Relaxed surfaces of LaPb7 (Fm-3m)

Miller indices refer to the conventional cell with roughly a = 9.9 Å. A slab's termination, or an adsorbate's site, needn't be the most stable one. Unless it was free, the lattice is the bulk crystal's, which may come from another functional.

A (111) slab with F added as an adsorbate (1 F, 2 La and 14 Pb atoms), relaxed in RPBE with the first 8 atoms held:
17
Lattice="7.1802 0 0 -3.5901 6.2183 0 0 0 24.434" pbc="T T F"
Pb 1.915 1.105 6.647
Pb 5.266 1.105 6.647
Pb 3.59 4.007 6.647
Pb 0 4.146 6.73
La 0 0 9.501
Pb 3.59 0 9.501
Pb -1.795 3.109 9.501
Pb 1.795 3.109 9.501
Pb 0 1.992 12.586
Pb 3.59 2.074 12.607
Pb -1.864 5.223 12.585
Pb 1.864 5.224 12.582
Pb 1.828 1.056 15.375
Pb 5.349 1.058 15.375
Pb 3.59 4.103 15.375
La 0.001 4.147 15.65
F -0.007 4.148 17.732

A (111) slab (2 La and 14 Pb atoms), relaxed in RPBE with the first 8 atoms held:
16
Lattice="7.1802 0 0 -3.5901 6.2183 0 0 0 24.434" pbc="T T F"
Pb 1.915 1.105 6.647
Pb 5.266 1.105 6.647
Pb 3.59 4.007 6.647
Pb 0 4.146 6.73
La 0 0 9.501
Pb 3.59 0 9.501
Pb -1.795 3.109 9.501
Pb 1.795 3.109 9.501
Pb -0.001 1.979 12.447
Pb -1.875 5.229 12.447
Pb 1.875 5.23 12.447
Pb 3.589 2.074 12.72
La 0 4.147 15.056
Pb 1.837 1.061 15.414
Pb 5.344 1.061 15.414
Pb 3.59 4.097 15.414
